Relaxed structures: Fm-3m ScSe(100) on P-31m CaSb2O6(10-12)

4 cells of ScSe(100) on 1 of CaSb2O6(10-12), with [001] along [1-210]; the film is strained by −3.7% and −4.9% in the plane and +1.1% along its normal. The learned potential PET-MAD placed the film on the substrate, for up to three pairs of terminations. DFT then relaxed up to 6 Å on each side of the interface, with the rest of the substrate held and the rest of the film rigid, and the same atoms of each slab alone.

The interface (9 Ca, 54 O, 18 Sb, 20 Sc and 20 Se atoms), relaxed in r2SCAN+rVV10:
121
Lattice="5.2529 0 0 0 10.3765 0 0 0 48" pbc="T T F"
O 0.465 4.649 7.313
O 4.795 1.276 7.481
Sb 0.31 2.856 8.084
O 3.603 6.506 8.09
Ca 5.187 9.666 8.504
O 0.934 7.487 8.64
O 1.991 2.406 8.691
Sb 5.198 5.731 8.927
O 4.58 3.854 9.463
O 3.241 9.002 9.501
Sb 2.6 7.085 9.68
O 1.619 5.382 9.978
O 0.94 0.024 10.405
Ca 2.639 3.29 10.604
O 4.266 6.444 10.589
O 3.605 1.064 10.967
Sb 2.615 9.729 11.261
O 1.91 7.878 11.404
O 0.698 2.525 11.8
Sb 5.244 0.677 12.028
O 4.281 9.319 12.281
O 3.606 4.025 12.602
Ca 5.237 7.164 12.677
O 1.66 0.017 12.897
O 0.966 5.055 13.171
Sb 0 3.338 13.474
O 4.559 1.484 13.702
O 3.32 6.522 13.975
Sb 2.626 4.668 14.203
O 1.66 2.952 14.506
O 0.966 7.99 14.78
Ca 2.626 0.809 14.932
O 4.287 4.005 15.084
O 3.593 9.044 15.358
Sb 2.626 7.327 15.661
O 1.933 5.473 15.889
O 0.694 0.135 16.163
Sb 0 8.657 16.39
O 4.287 6.94 16.694
O 3.593 1.602 16.968
Ca 0 4.798 17.12
O 1.66 7.994 17.272
O 0.966 2.656 17.545
Sb 0 0.939 17.849
O 4.559 9.462 18.076
O 3.32 4.123 18.35
Sb 2.626 2.269 18.578
O 1.66 0.552 18.881
O 0.966 5.591 19.155
Ca 2.626 8.787 19.307
O 4.287 1.606 19.459
O 3.593 6.645 19.733
Sb 2.626 4.928 20.036
O 1.933 3.074 20.264
O 0.694 8.112 20.538
Sb 0 6.258 20.765
O 4.287 4.541 21.069
O 3.607 9.599 21.308
Ca 0.002 2.439 21.57
O 1.65 5.58 21.646
O 0.966 0.257 21.863
Sb 0.002 8.923 22.208
O 4.539 7.07 22.436
O 3.294 1.765 22.764
Sb 2.629 10.262 22.896
O 1.671 8.534 23.221
Ca 2.549 6.354 23.62
O 0.844 3.298 23.715
O 4.281 9.591 23.802
O 3.42 4.251 24.258
O 1.84 0.62 24.523
Sb 2.522 2.515 24.46
O 0.702 6.189 25
Sb 5.192 4.156 25.386
O 3.97 1.933 25.724
Ca 0.085 0.045 25.8
O 1.524 2.789 26.149
O 4.272 8.511 26.721
Sb 0.587 7.15 26.811
Sc 2.832 2.197 27.531
O 1.65 0.148 27.648
O 3.755 3.833 27.808
Sc 2.898 8.803 28.113
Sc 4.897 4.99 28.67
Sc 0.95 0.465 29.491
Se 2.894 6.296 29.563
Se 3.583 0.614 29.727
Se 1.093 3.098 29.675
Se 0.53 8.342 29.747
Sc 3.301 5.895 32.075
Sc 0.797 3.243 32.288
Se 0.817 0.654 32.412
Se 3.422 3.293 32.414
Se 0.688 5.84 32.431
Sc 0.715 8.436 32.367
Sc 3.454 0.683 32.456
Se 3.348 8.456 32.47
Sc 0.754 0.665 35.191
Se 3.38 0.665 35.191
Se 0.754 3.26 35.191
Sc 3.38 3.26 35.191
Sc 0.754 5.854 35.191
Se 3.38 5.854 35.191
Se 0.754 8.448 35.191
Sc 3.38 8.448 35.191
Se 0.748 0.653 37.846
Se 3.374 3.247 37.846
Se 0.748 5.841 37.846
Se 3.374 8.435 37.846
Sc 3.376 0.652 38.172
Sc 0.75 3.246 38.172
Sc 3.376 5.84 38.172
Sc 0.75 8.434 38.172
Sc 0.747 0.659 40.439
Sc 3.373 3.253 40.439
Sc 0.747 5.847 40.439
Sc 3.373 8.441 40.439
Se 3.373 0.658 40.968
Se 0.746 3.252 40.968
Se 3.373 5.846 40.968
Se 0.746 8.44 40.968

The strained slab of Fm-3m ScSe(100) alone (20 Sc and 20 Se atoms), relaxed in r2SCAN+rVV10:
40
Lattice="5.2529 0 0 0 10.3765 0 0 0 25.6" pbc="T T F"
Se 3.221 0.451 6.706
Se 0.594 3.045 6.706
Se 3.221 5.64 6.707
Se 0.594 8.233 6.708
Sc 0.594 0.452 7.409
Sc 3.221 3.045 7.409
Sc 0.594 5.639 7.409
Sc 3.221 8.234 7.409
Sc 3.22 0.451 9.47
Sc 0.594 3.045 9.47
Sc 3.22 5.639 9.471
Sc 0.594 8.233 9.472
Se 0.594 0.451 10.103
Se 3.22 3.045 10.103
Se 0.594 5.639 10.103
Se 3.22 8.233 10.103
Sc 0.596 0.455 12.81
Se 3.222 0.455 12.81
Se 0.596 3.049 12.81
Sc 3.222 3.049 12.81
Sc 0.596 5.643 12.81
Se 3.222 5.643 12.81
Se 0.596 8.237 12.81
Sc 3.222 8.237 12.81
Se 0.59 0.442 15.466
Se 3.216 3.036 15.466
Se 0.59 5.63 15.466
Se 3.216 8.225 15.466
Sc 3.218 0.442 15.791
Sc 0.591 3.036 15.791
Sc 3.218 5.63 15.791
Sc 0.591 8.224 15.791
Sc 0.588 0.448 18.059
Sc 3.215 3.043 18.059
Sc 0.588 5.637 18.059
Sc 3.215 8.231 18.059
Se 3.214 0.447 18.588
Se 0.588 3.041 18.588
Se 3.214 5.636 18.588
Se 0.588 8.23 18.588
